Relaxed crystal structures

ThSb2 (I4/mmm), relaxed in r2SCAN+rVV10:
{"group": "I4/mmm", "cell": {"a": 4.384, "c": 18.368}, "sites": [["Th", "4e", 0, 0, 0.1378], ["Sb", "4c", 0, 0.5, 0], ["Sb", "4e", 0, 0, 0.3149]]}

ThSbAs (I4/mmm), relaxed in r2SCAN+rVV10:
{"group": "I4/mmm", "cell": {"a": 4.219, "c": 17.867}, "sites": [["Th", "4e", 0, 0, 0.1515], ["Sb", "4c", 0, 0.5, 0], ["As", "4e", 0, 0, 0.3177]]}

ThBiAs (I4/mmm), relaxed in r2SCAN+rVV10:
{"group": "I4/mmm", "cell": {"a": 4.29, "c": 18.224}, "sites": [["Th", "4e", 0, 0, 0.1567], ["Bi", "4c", 0, 0.5, 0], ["As", "4e", 0, 0, 0.318]]}

PbThTe (P4/nmm), relaxed in r2SCAN+rVV10:
{"group": "P4/nmm", "origin": 2, "cell": {"a": 4.403, "c": 9.422}, "sites": [["Th", "2c", 0.25, 0.25, 0.2749], ["Pb", "2a", 0.75, 0.25, 0], ["Te", "2c", 0.25, 0.25, 0.6272]]}
